Relaxed structures from a DFT study of these cases:
- the reaction O-[C3H9Si]* + Hf(NMe2)4 → O-Hf(NMe2)3* + [C3H9Si]NMe2 (Hf(NMe2)4 = tetrakis(dimethylamido)hafnium) at a full inhibitor layer of (dimethylamino)trimethylsilane (bound by SiMe3(NMe2) + H* → SiC3H9* + C2H7N; 2.5 per nm²) on amorphous HfO2 with 6.7 OH per nm²
- the reaction O-H* + Hf(NMe2)4 → O-Hf(NMe2)3* + HNMe2 (Hf(NMe2)4 = tetrakis(dimethylamido)hafnium) at a full inhibitor layer of (dimethylamino)trimethylsilane (bound by SiMe3(NMe2) + H* → SiC3H9* + C2H7N; 2.5 per nm²) on amorphous HfO2 with 6.7 OH per nm²
- tetrakis(dimethylamido)hafnium adsorbed on a full inhibitor layer of (dimethylamino)trimethylsilane (bound by SiMe3(NMe2) + H* → SiC3H9* + C2H7N; 2.5 per nm²), less one molecule per cell, on amorphous HfO2 with 6.7 OH per nm²
- the reaction O-H* + Hf(NMe2)4 → O-Hf(NMe2)3* + HNMe2 (Hf(NMe2)4 = tetrakis(dimethylamido)hafnium) at a full inhibitor layer of (dimethylamino)trimethylsilane (bound by SiMe3(NMe2) + H* → SiC3H9* + C2H7N; 2.5 per nm²), less one molecule per cell, on amorphous HfO2 with 6.7 OH per nm²
- the reaction Hf(NMe2)4 → HfC8H24N4(H)* (in which the surface's O-H bond parts, with what it took from the surface in brackets; Hf(NMe2)4 = tetrakis(dimethylamido)hafnium) at a full inhibitor layer of (dimethylamino)trimethylsilane (bound by SiMe3(NMe2) + H* → SiC3H9* + C2H7N; 2.5 per nm²) on amorphous HfO2 with 6.7 OH per nm²
- tetrakis(dimethylamido)hafnium adsorbed on a full inhibitor layer of (dimethylamino)trimethylsilane (bound by SiMe3(NMe2) + H* → SiC3H9* + C2H7N; 2.5 per nm²) on amorphous HfO2 with 6.7 OH per nm²
- the reaction O-[C3H9Si]* + Hf(NMe2)4 → O-Hf(NMe2)3* + [C3H9Si]NMe2 (Hf(NMe2)4 = tetrakis(dimethylamido)hafnium) at a full inhibitor layer of (dimethylamino)trimethylsilane (bound by SiMe3(NMe2) + H* → SiC3H9* + C2H7N; 2.5 per nm²), less one molecule per cell, on amorphous HfO2 with 6.7 OH per nm²
- the reaction Hf(NMe2)4 → HfC8H24N4(H)* (in which the surface's O-H bond parts, with what it took from the surface in brackets; Hf(NMe2)4 = tetrakis(dimethylamido)hafnium) at a full inhibitor layer of (dimethylamino)trimethylsilane (bound by SiMe3(NMe2) + H* → SiC3H9* + C2H7N; 2.5 per nm²), less one molecule per cell, on amorphous HfO2 with 6.7 OH per nm²

They can include metastable forms and reference structures, such as a clean host or a free molecule. Learned potentials proposed many of the starting structures, and made any amorphous part.

A slab (C9H38Hf28O63Si3), relaxed in r2SCAN+rVV10 with the first 49 atoms held:
141
Lattice="11.0452 0 0 -0.3012 10.8186 0 0 0 30" pbc="T T F"
H 3.936 6.808 6
O 4.147 7.473 6.655
H 0.503 1.544 7.021
H 2.618 3.776 7.005
O 1.034 0.885 7.479
O 1.971 3.436 7.627
H 6.892 8.544 7.691
O 1.544 9.102 7.87
O 9.528 8.735 8.066
Hf 3.057 7.979 8.209
H 4.377 10.627 8.22
O 2.018 6.307 8.3
O 4.565 9.685 8.312
O 6.901 8.257 8.61
Hf -0.088 9.996 8.559
O 10.165 4.413 8.75
Hf 2.333 1.742 8.914
O 4.261 1.958 8.916
Hf 1.026 4.792 8.981
H 6.879 6.044 8.958
O 9.872 0.572 9.287
O 6.962 5.309 9.578
O 7.571 2.533 9.751
Hf 8.725 8.243 9.782
O 1.72 0.124 9.932
Hf 5.617 9.168 10.042
O 1.548 3.061 10.13
Hf 8.717 4.309 10.109
O 3.958 7.954 10.117
Hf 5.618 2.347 10.356
O 9.403 6.454 10.389
O 10.53 9.066 10.431
O 5.564 0.263 10.567
Hf 8.797 1.012 10.78
O 7.66 9.826 10.836
O 0.983 5.385 10.872
O 5.046 4.194 10.951
O 6.887 7.56 10.973
O 9.74 2.813 11.216
Hf 6.206 5.764 11.69
O 1.466 8.172 11.661
Hf 0.733 10.249 11.7
Hf -0.152 6.857 11.828
Hf 0.517 3.438 11.92
O 7.726 4.499 11.956
O 4.279 2.079 12.061
O 6.846 1.814 12.203
Hf 3.387 7.977 12.179
O 5.192 9.052 12.168
O 9.967 0.183 12.263
O 4.183 6.126 12.35
O 0.998 1.495 12.351
Hf 5.168 0.302 12.639
O 10.289 5.047 12.603
O 2.787 10.195 12.567
Hf 7.385 8.705 12.745
Hf 4.04 3.955 12.816
O 9.403 8.107 12.794
O 2.069 4.017 13.152
O 6.755 6.889 13.471
O 6.71 10.472 13.473
Hf 7.49 3.149 13.58
O 5.809 4.308 13.605
O 0.442 9.914 13.733
O 0.37 6.89 13.932
Hf 10.793 1.074 13.998
O -0.054 3.167 14.216
O 2.992 8.104 14.238
O 8.863 1.75 14.293
O 4.509 0.001 14.557
Hf 10.227 5.164 14.59
O 3.855 2.778 14.809
O 8.295 4.681 14.828
Hf 10.135 8.608 14.752
O 7.927 8.781 14.849
Hf 2.249 10.077 14.761
O 6.496 1.879 14.96
H 5.795 4.795 15
Hf 7.902 0.163 15.141
O 1.56 1.24 15.08
Hf 1.871 3.361 15.113
O 3.217 5.227 15.149
Hf 7.397 6.67 15.364
Hf 1.908 6.822 15.384
O 9.616 10.537 15.398
O 9.436 6.849 15.625
O 0.755 5.051 15.827
Hf 4.825 1.464 15.913
O 5.898 5.246 15.914
O 0.985 8.645 15.87
O 3.087 10.811 16.688
O 6.703 0.134 16.843
H 6.355 8.53 16.836
O 6.473 7.576 16.878
Hf 4.192 4.887 16.95
O 2.573 3.468 17.168
O 2.951 6.641 17.201
H 10.456 2.975 17.312
H 2.751 0.138 17.393
H 0.249 1.41 17.351
O 5.138 2.943 17.414
H 6.06 3.07 17.664
C 0.045 2.322 17.921
H 3.04 7.167 17.998
H 7.587 4.467 18.062
H 9.146 10.117 18.094
H 8.122 8.675 18.196
H 8.245 2.169 18.45
Si 1.603 3.177 18.495
H 8.037 6.102 18.522
Si 6.798 10.785 18.457
C 8.287 9.671 18.609
H 0.68 5.459 18.66
O 4.79 5.473 18.742
H 10.507 2.037 18.801
C 7.664 5.15 18.913
H 4.903 9.247 18.898
C 7.6 1.627 19.147
H 4.779 0.116 19.211
H 2.561 1.02 19.338
C 1.193 4.78 19.344
C 5.266 10.185 19.323
H 6.747 2.259 19.391
H 8.424 4.746 19.587
C 2.529 2.061 19.67
H 2.096 5.275 19.712
H 8.563 9.56 19.662
H 3.558 2.406 19.79
Si 6.034 5.467 19.801
H 6.512 7.876 19.975
H 8.169 1.499 20.073
H 0.539 4.597 20.201
H 5.434 10.035 20.392
H 2.057 2.065 20.657
H 5.458 3.189 20.702
C 6.208 7.102 20.678
C 5.682 4.174 21.113
H 5.275 7.414 21.152
H 6.974 7.035 21.456
H 4.811 4.483 21.699
H 6.522 4.064 21.803

A slab (C17H62Hf29N4O63Si3), relaxed in r2SCAN+rVV10 with the first 49 atoms held:
178
Lattice="11.0452 0 0 -0.3012 10.8186 0 0 0 32.5" pbc="T T F"
H 3.936 6.808 6
O 4.147 7.473 6.655
H 0.503 1.544 7.021
H 2.618 3.776 7.005
O 1.034 0.885 7.479
O 1.971 3.436 7.627
H 6.892 8.544 7.691
O 1.544 9.102 7.869
O 9.528 8.735 8.066
Hf 3.057 7.979 8.209
H 4.377 10.627 8.22
O 2.018 6.307 8.3
O 4.565 9.685 8.312
O 6.901 8.257 8.61
Hf -0.088 9.996 8.559
O 10.165 4.413 8.75
Hf 2.333 1.742 8.914
O 4.261 1.958 8.916
Hf 1.026 4.792 8.981
H 6.879 6.044 8.958
O 9.872 0.572 9.287
O 6.962 5.309 9.578
O 7.571 2.533 9.751
Hf 8.725 8.243 9.782
O 1.72 0.124 9.932
Hf 5.617 9.168 10.042
O 1.548 3.061 10.13
Hf 8.717 4.309 10.109
O 3.958 7.954 10.117
Hf 5.618 2.347 10.356
O 9.403 6.454 10.389
O 10.53 9.066 10.431
O 5.564 0.263 10.567
Hf 8.797 1.012 10.78
O 7.66 9.826 10.836
O 0.983 5.385 10.872
O 5.046 4.194 10.951
O 6.887 7.56 10.973
O 9.74 2.813 11.216
Hf 6.206 5.764 11.69
O 1.466 8.172 11.661
Hf 0.733 10.249 11.7
Hf -0.152 6.857 11.828
Hf 0.517 3.438 11.92
O 7.726 4.499 11.956
O 4.279 2.079 12.061
O 6.846 1.814 12.203
Hf 3.387 7.977 12.179
O 5.192 9.052 12.168
O 9.976 0.181 12.258
O 1.008 1.497 12.344
O 4.188 6.131 12.35
Hf 5.172 0.303 12.635
O 10.282 5.049 12.608
O 2.793 10.186 12.576
Hf 7.387 8.701 12.74
Hf 4.042 3.957 12.813
O 9.411 8.106 12.788
O 2.065 4.054 13.138
O 6.754 6.895 13.479
O 6.711 10.47 13.455
Hf 7.467 3.166 13.59
O 5.797 4.324 13.638
O 0.455 9.911 13.728
O 0.366 6.88 13.949
Hf 10.8 1.077 13.989
O -0.05 3.167 14.201
O 8.865 1.771 14.286
O 2.997 8.086 14.254
O 4.53 0.009 14.555
Hf 10.212 5.164 14.596
O 3.83 2.754 14.69
Hf 10.152 8.605 14.745
Hf 2.267 10.062 14.745
O 7.942 8.785 14.832
O 8.273 4.693 14.859
O 6.498 1.872 14.999
Hf 7.913 0.166 15.114
O 1.571 1.241 15.06
Hf 1.871 3.37 15.084
H 5.715 4.89 15.135
O 3.209 5.184 15.204
Hf 7.397 6.713 15.385
Hf 1.913 6.794 15.418
O 9.627 10.543 15.375
O 9.439 6.856 15.637
O 0.734 5.014 15.84
Hf 4.761 1.533 15.868
O 0.987 8.652 15.873
O 5.832 5.373 16.015
O 3.432 0.014 16.669
O 6.898 0.057 16.901
O 6.601 7.668 16.945
H 6.542 8.631 16.937
O 2.651 3.323 17.135
Hf 4.111 4.939 17.096
H 8.792 2.39 17.228
H 6.182 3.252 17.185
H 10.892 1.767 17.329
O 5.251 3.033 17.318
O 2.789 6.571 17.272
H 2.814 0.136 17.393
H 0.993 0.468 17.463
H 9.614 10.254 17.86
C 0.631 1.361 17.971
C 8.384 2.129 18.211
H 7.238 5.253 18.205
H 2.257 9.022 18.174
H 8.475 8.967 18.203
Si 7.687 0.391 18.317
H 2.665 6.903 18.254
H 7.594 2.844 18.436
H 8.637 6.318 18.358
Si 1.873 2.657 18.454
C 8.783 9.971 18.507
H 0.375 4.586 18.554
H 3.936 8.893 18.671
H 0.146 1.044 18.9
H 9.175 2.295 18.945
C 8.031 5.571 18.883
H 3.696 1.058 18.968
O 4.413 5.362 19.013
C 2.91 8.86 19.042
H 8.678 4.722 19.106
H 0.559 7.834 19.144
C 0.913 4.002 19.308
H 5.648 7.747 19.287
C 3.192 1.865 19.503
H 9.16 9.922 19.534
H 7.092 8.645 19.573
H 5.431 10.429 19.637
C 6.478 0.399 19.735
H 3.959 2.6 19.748
N 2.592 7.572 19.65
H 2.755 9.695 19.739
H 5.949 1.354 19.751
H 5.988 3.815 19.829
H 1.565 4.675 19.866
H 0.183 3.586 20.009
C 1.18 7.596 20.022
C 6.426 7.925 20.039
H 2.792 1.443 20.427
Si 7.366 6.382 20.412
H 0.849 6.631 20.403
H 6.974 0.268 20.701
Hf 3.932 6.297 20.75
H 0.971 8.358 20.79
C 6.303 3.91 20.866
H 9.513 7.396 20.936
H 6.025 8.379 20.942
H 7.332 3.54 20.978
H 4.198 9.48 21.165
N 6.184 5.32 21.299
H 5.667 3.278 21.49
C 8.825 6.773 21.515
H 3.69 3.22 21.681
H 9.377 5.875 21.806
H 1.943 3.16 21.912
N 2.787 5.101 21.93
C 2.863 3.686 22.207
C 4.18 9.159 22.204
H 0.721 5.283 22.336
N 4.119 7.719 22.325
H 8.563 7.32 22.421
H 1.669 6.762 22.597
C 1.688 5.677 22.688
H 3.308 9.639 22.681
H 5.074 9.586 22.694
C 6.397 5.368 22.76
H 7.352 4.91 23.041
H 6.38 6.398 23.11
H 3.003 3.511 23.285
H 5.595 4.823 23.263
C 4.098 7.4 23.738
H 1.774 5.425 23.754
H 4.01 6.327 23.907
H 3.249 7.889 24.245
H 5.006 7.751 24.261

A slab (C12H47Hf29N3O63Si2), relaxed in r2SCAN+rVV10 with the first 49 atoms held:
156
Lattice="11.0452 0 0 -0.3012 10.8186 0 0 0 32.5" pbc="T T F"
H 3.936 6.808 6
O 4.147 7.473 6.655
H 0.503 1.544 7.021
H 2.618 3.776 7.005
O 1.034 0.885 7.479
O 1.971 3.436 7.627
H 6.892 8.544 7.691
O 1.544 9.102 7.869
O 9.528 8.735 8.066
Hf 3.057 7.979 8.209
H 4.377 10.627 8.22
O 2.018 6.307 8.3
O 4.565 9.685 8.312
O 6.901 8.257 8.61
Hf -0.088 9.996 8.559
O 10.165 4.413 8.75
Hf 2.333 1.742 8.914
O 4.261 1.958 8.916
Hf 1.026 4.792 8.981
H 6.879 6.044 8.958
O 9.872 0.572 9.287
O 6.962 5.309 9.578
O 7.571 2.533 9.751
Hf 8.725 8.243 9.782
O 1.72 0.124 9.932
Hf 5.617 9.168 10.042
O 1.548 3.061 10.13
Hf 8.717 4.309 10.109
O 3.958 7.954 10.117
Hf 5.618 2.347 10.356
O 9.403 6.454 10.389
O 10.53 9.066 10.431
O 5.564 0.263 10.567
Hf 8.797 1.012 10.78
O 7.66 9.826 10.836
O 0.983 5.385 10.872
O 5.046 4.194 10.951
O 6.887 7.56 10.973
O 9.74 2.813 11.216
Hf 6.206 5.764 11.69
O 1.466 8.172 11.661
Hf 0.733 10.249 11.7
Hf -0.152 6.857 11.828
Hf 0.517 3.438 11.92
O 7.726 4.499 11.956
O 4.279 2.079 12.061
O 6.846 1.814 12.203
Hf 3.387 7.977 12.179
O 5.192 9.052 12.168
O 9.968 0.181 12.26
O 1 1.493 12.343
O 4.185 6.129 12.349
Hf 5.173 0.303 12.643
O 10.282 5.047 12.598
O 2.789 10.195 12.575
Hf 7.382 8.698 12.748
Hf 4.043 3.956 12.816
O 9.403 8.108 12.796
O 2.069 4.026 13.139
O 6.754 6.89 13.479
O 6.715 10.468 13.471
Hf 7.48 3.154 13.584
O 5.806 4.315 13.621
O 0.447 9.909 13.728
O 0.369 6.882 13.932
Hf 10.788 1.07 13.987
O -0.059 3.162 14.192
O 2.993 8.097 14.245
O 8.86 1.756 14.306
Hf 10.218 5.16 14.584
O 4.222 10.807 14.566
O 3.845 2.766 14.764
O 8.284 4.687 14.846
Hf 10.142 8.606 14.75
Hf 2.256 10.073 14.755
O 6.49 1.864 14.949
O 7.923 8.775 14.86
H 5.767 4.855 15.038
Hf 7.899 0.162 15.143
O 1.557 1.238 15.06
Hf 1.864 3.353 15.089
O 3.21 5.214 15.147
Hf 7.412 6.689 15.387
Hf 1.903 6.806 15.387
O 9.616 10.535 15.378
O 9.452 6.846 15.625
O 0.742 5.023 15.818
Hf 4.808 1.491 15.896
O 5.863 5.322 15.94
O 0.983 8.647 15.868
O 3.389 0.042 16.684
O 6.8 0.175 16.914
Hf 4.153 4.891 16.973
O 6.639 7.557 17.006
O 2.583 3.414 17.136
H 6.6 8.515 17.074
O 2.849 6.59 17.228
H 10.689 2.227 17.324
H 2.757 0.205 17.39
O 5.156 2.972 17.367
H 0.746 0.872 17.475
H 6.073 3.126 17.622
H 8.258 2.646 17.818
H 9.454 10.365 17.814
C 0.384 1.766 17.987
H 2.702 6.959 18.132
H 8.426 9.017 18.313
Si 7.464 0.329 18.435
H 2.171 9.157 18.407
Si 1.712 2.974 18.487
H 0.202 4.924 18.491
C 8.68 10.061 18.521
H 3.906 8.938 18.621
C 7.936 2.129 18.729
H 10.894 1.447 18.885
O 4.554 5.321 18.866
H 7.108 2.687 19.176
C 0.891 4.476 19.211
C 2.955 8.971 19.156
H 3.34 1.291 19.309
H 7.055 6.936 19.328
H 8.764 2.197 19.439
H 1.629 5.239 19.465
H 9.113 10.1 19.525
H 0.587 7.814 19.611
H 5.329 0.402 19.686
C 2.879 2.197 19.71
N 2.692 7.717 19.846
H 5.741 9.599 19.792
C 5.966 10.667 19.771
H 2.977 9.822 19.851
H 3.682 2.894 19.958
H 0.338 4.229 20.122
Hf 4.126 6.335 20.444
C 7.151 7.202 20.381
C 1.347 7.738 20.403
H 7.63 8.19 20.434
H 2.359 1.926 20.632
H 6.709 0.111 20.738
H 7.836 6.489 20.869
H 1.132 6.83 20.97
N 5.855 7.222 21.028
H 1.208 8.594 21.079
H 5.589 4.451 21.806
N 3.577 5.078 21.958
H 4.453 3.16 22.226
C 4.68 4.227 22.377
H 1.544 5.403 22.382
C 5.939 7.711 22.39
H 6.286 8.755 22.419
H 2.059 3.716 22.514
C 2.372 4.758 22.683
H 4.962 7.676 22.884
H 6.637 7.114 22.998
H 4.923 4.369 23.441
H 2.508 4.881 23.768

A slab (C14H54Hf29N4O63Si2), relaxed in r2SCAN+rVV10 with the first 49 atoms held:
166
Lattice="11.0452 0 0 -0.3012 10.8186 0 0 0 32.5" pbc="T T F"
H 3.936 6.808 6
O 4.147 7.473 6.655
H 0.503 1.544 7.021
H 2.618 3.776 7.005
O 1.034 0.885 7.479
O 1.971 3.436 7.627
H 6.892 8.544 7.691
O 1.544 9.102 7.869
O 9.528 8.735 8.066
Hf 3.057 7.979 8.209
H 4.377 10.627 8.22
O 2.018 6.307 8.3
O 4.565 9.685 8.312
O 6.901 8.257 8.61
Hf -0.088 9.996 8.559
O 10.165 4.413 8.75
Hf 2.333 1.742 8.914
O 4.261 1.958 8.916
Hf 1.026 4.792 8.981
H 6.879 6.044 8.958
O 9.872 0.572 9.287
O 6.962 5.309 9.578
O 7.571 2.533 9.751
Hf 8.725 8.243 9.782
O 1.72 0.124 9.932
Hf 5.617 9.168 10.042
O 1.548 3.061 10.13
Hf 8.717 4.309 10.109
O 3.958 7.954 10.117
Hf 5.618 2.347 10.356
O 9.403 6.454 10.389
O 10.53 9.066 10.431
O 5.564 0.263 10.567
Hf 8.797 1.012 10.78
O 7.66 9.826 10.836
O 0.983 5.385 10.872
O 5.046 4.194 10.951
O 6.887 7.56 10.973
O 9.74 2.813 11.216
Hf 6.206 5.764 11.69
O 1.466 8.172 11.661
Hf 0.733 10.249 11.7
Hf -0.152 6.857 11.828
Hf 0.517 3.438 11.92
O 7.726 4.499 11.956
O 4.279 2.079 12.061
O 6.846 1.814 12.203
Hf 3.387 7.977 12.179
O 5.192 9.052 12.168
O 9.97 0.177 12.257
O 0.999 1.493 12.348
O 4.181 6.122 12.349
Hf 5.158 0.299 12.63
O 10.288 5.044 12.6
O 2.787 10.187 12.552
Hf 7.382 8.704 12.743
Hf 4.044 3.954 12.826
O 9.406 8.106 12.791
O 2.074 3.999 13.154
O 6.75 6.896 13.473
O 6.703 10.471 13.479
Hf 7.488 3.152 13.59
O 5.81 4.315 13.617
O 0.447 9.911 13.732
O 0.379 6.884 13.924
Hf 10.787 1.074 13.989
O -0.055 3.163 14.211
O 3.006 8.107 14.24
O 8.86 1.75 14.27
O 4.472 0.058 14.531
Hf 10.232 5.159 14.584
Hf 10.139 8.613 14.743
O 8.289 4.705 14.83
O 7.942 8.778 14.84
Hf 2.251 10.082 14.758
O 3.875 2.789 14.859
O 6.543 1.901 15.04
H 5.788 4.879 14.978
Hf 7.895 0.16 15.14
O 1.555 1.233 15.083
Hf 1.875 3.337 15.115
O 3.225 5.223 15.132
Hf 7.424 6.704 15.372
Hf 1.911 6.816 15.371
O 9.616 10.543 15.379
O 9.459 6.85 15.611
O 0.761 5.044 15.818
O 5.878 5.331 15.898
O 1.005 8.637 15.865
Hf 4.855 1.428 15.956
O 6.509 0.006 16.7
O 3.102 10.775 16.693
Hf 4.179 4.844 16.912
O 6.641 7.687 16.943
H 6.061 9.918 17.019
O 2.553 3.44 17.174
O 2.921 6.584 17.203
H 0.095 1.551 17.289
O 5.135 2.948 17.449
H 10.422 3.174 17.426
H 10.375 9.032 17.394
H 2.818 0.03 17.453
H 6.041 7.218 17.537
H 8.612 9.082 17.722
H 6.037 3.08 17.763
C -0.026 2.419 17.946
H 2.96 7.07 18.03
H 10.312 6.596 18.139
C 9.612 9.199 18.166
Si 1.625 3.084 18.517
H 8.595 6.755 18.504
H 9.719 10.247 18.478
O 4.905 5.591 18.619
H 7.732 4.473 18.677
H 10.444 2.087 18.817
H 1.668 8.672 18.773
H 0.947 5.424 18.924
C 9.601 6.914 18.916
H 3.569 1.758 19.328
N 9.803 8.295 19.285
H 2.081 0.784 19.412
H 3.051 9.583 19.42
C 2.499 1.786 19.547
C 1.417 4.639 19.517
C 7.254 4.292 19.646
H 6.926 7.691 19.625
H 6.91 3.253 19.678
C 2.282 8.832 19.665
H 9.72 6.263 19.785
H 2.382 5.01 19.873
H 2.83 7.896 19.89
H 8.546 1.22 20.041
Si 5.826 5.473 19.967
H 0.791 4.448 20.394
H 8.033 4.384 20.409
H 7.841 10.345 20.367
C 6.442 7.169 20.453
H 2.388 2.017 20.61
C 8.578 0.429 20.808
H 5.606 7.787 20.796
N 1.462 9.243 20.78
Hf 10.47 9.158 20.975
H 4.381 3.804 21.108
H 10.564 2.199 21.17
N 9.928 0.178 21.274
H 7.17 7.111 21.268
C 4.812 4.773 21.373
H 7.918 0.748 21.629
H 3.993 5.441 21.653
H 0.413 6.573 21.74
H 2.926 10.423 21.758
C 10.518 1.351 21.874
C 2.264 9.562 21.942
H 0.495 1.146 22.204
H 2.902 8.716 22.247
H 5.433 4.626 22.261
H 10.058 5.81 22.511
C 10.759 6.658 22.58
N 10.073 7.933 22.551
H 9.944 1.694 22.748
H 1.628 9.811 22.799
H 0.296 6.526 23.505
H 8.674 9.063 23.62
H 8.401 7.313 23.689
C 9.176 8.095 23.67
H 9.709 8.039 24.632

A slab (C14H54Hf29N4O63Si2), relaxed in r2SCAN+rVV10 with the first 49 atoms held:
166
Lattice="11.0452 0 0 -0.3012 10.8186 0 0 0 32.5" pbc="T T F"
H 3.936 6.808 6
O 4.147 7.473 6.655
H 0.503 1.544 7.021
H 2.618 3.776 7.005
O 1.034 0.885 7.479
O 1.971 3.436 7.627
H 6.892 8.544 7.691
O 1.544 9.102 7.869
O 9.528 8.735 8.066
Hf 3.057 7.979 8.209
H 4.377 10.627 8.22
O 2.018 6.307 8.3
O 4.565 9.685 8.312
O 6.901 8.257 8.61
Hf -0.088 9.996 8.559
O 10.165 4.413 8.75
Hf 2.333 1.742 8.914
O 4.261 1.958 8.916
Hf 1.026 4.792 8.981
H 6.879 6.044 8.958
O 9.872 0.572 9.287
O 6.962 5.309 9.578
O 7.571 2.533 9.751
Hf 8.725 8.243 9.782
O 1.72 0.124 9.932
Hf 5.617 9.168 10.042
O 1.548 3.061 10.13
Hf 8.717 4.309 10.109
O 3.958 7.954 10.117
Hf 5.618 2.347 10.356
O 9.403 6.454 10.389
O 10.53 9.066 10.431
O 5.564 0.263 10.567
Hf 8.797 1.012 10.78
O 7.66 9.826 10.836
O 0.983 5.385 10.872
O 5.046 4.194 10.951
O 6.887 7.56 10.973
O 9.74 2.813 11.216
Hf 6.206 5.764 11.69
O 1.466 8.172 11.661
Hf 0.733 10.249 11.7
Hf -0.152 6.857 11.828
Hf 0.517 3.438 11.92
O 7.726 4.499 11.956
O 4.279 2.079 12.061
O 6.846 1.814 12.203
Hf 3.387 7.977 12.179
O 5.192 9.052 12.168
O 9.96 0.17 12.261
O 0.988 1.483 12.345
O 4.177 6.112 12.341
O 2.791 10.172 12.537
Hf 5.162 0.301 12.626
O 10.297 5.041 12.599
Hf 7.386 8.704 12.741
Hf 4.037 3.987 12.793
O 9.403 8.094 12.785
O 2.088 3.904 13.159
O 6.742 6.887 13.469
O 6.697 10.466 13.485
Hf 7.485 3.133 13.609
O 5.79 4.27 13.618
O 0.449 9.906 13.729
O 0.375 6.889 13.924
Hf 10.79 1.068 13.993
O -0.07 3.162 14.23
O 3.007 8.106 14.238
O 8.863 1.734 14.268
O 4.425 0.137 14.503
Hf 10.219 5.165 14.583
Hf 10.15 8.597 14.746
Hf 2.25 10.074 14.75
O 8.276 4.704 14.809
O 7.947 8.77 14.829
H 5.796 4.854 14.964
Hf 7.911 0.136 15.143
O 1.562 1.234 15.091
O 6.565 1.876 15.085
O 3.204 5.199 15.062
O 3.907 2.858 15.186
Hf 1.858 3.339 15.151
Hf 7.397 6.699 15.366
Hf 1.927 6.8 15.386
O 9.633 10.526 15.38
O 9.437 6.847 15.636
O 0.756 5.07 15.794
O 5.877 5.291 15.888
O 0.988 8.623 15.869
Hf 4.911 1.331 16.04
O 3.135 10.645 16.676
O 6.191 10.695 16.659
Hf 4.173 4.661 16.837
O 6.485 7.756 16.826
H 6.074 9.754 16.901
O 2.356 3.517 17.242
O 3.002 6.486 17.174
H 10.31 2.961 17.431
H 5.88 7.26 17.391
H 2.554 10.697 17.441
O 4.984 2.755 17.592
H 8.456 9.297 17.627
H 9.04 0.189 18.039
H 3.08 6.949 18.011
H 0.379 7.617 17.976
H 1.187 0.735 18.051
H 10.537 4.585 18.087
H 10.073 9.853 18.105
C 10.702 3.526 18.286
H 8.044 5.328 18.273
C 9.004 9.969 18.306
H 5.495 2.812 18.403
O 4.964 5.362 18.548
Si 1.46 3.131 18.58
H 2.369 8.911 18.781
C 1.585 1.296 18.904
H 7.763 6.953 18.925
C 0.206 7.341 19.025
H 2.623 1.001 19.087
H 10.166 7.197 19.134
H 10.108 3.238 19.16
C 7.737 5.888 19.164
H 0.676 6.365 19.211
H 6.691 9.098 19.323
H 6.934 2.947 19.71
N 8.692 9.685 19.69
H 1.006 1.001 19.785
H 2.365 5.099 19.824
Si 6.06 5.311 19.752
C 2.102 8.605 19.807
H 6.896 10.797 19.774
H 8.486 5.695 19.938
N 0.69 8.365 19.938
C 7.275 9.78 19.961
C 2.142 4.055 20.055
H 2.695 7.706 20.05
H 3.072 3.596 20.398
C 6.322 3.553 20.39
H 2.424 9.399 20.484
H 5.395 3.015 20.603
H 5.287 7.397 20.836
H 1.435 4.038 20.888
Hf 10.162 9.111 20.969
H 7.063 9.527 21.004
H 9.671 1.398 21.19
C 5.464 6.371 21.169
H 6.884 3.597 21.328
H 10.458 6.037 21.537
H 4.529 5.988 21.587
H 0.159 2.058 21.796
C 10.418 1.308 21.982
H 6.203 6.409 21.974
N 10.653 10.787 22.012
N 9.489 7.727 22.32
H 8.924 5.685 22.354
C 9.823 6.323 22.38
H 1.79 0.453 22.867
H 9.94 1.58 22.936
C 0.617 10.622 23.04
H 0.98 9.587 23.065
H 10.365 6.07 23.305
H 7.684 7.599 23.428
C 8.651 8.124 23.432
H 8.444 9.198 23.398
H 0.527 0.035 24.042
H 9.131 7.912 24.401
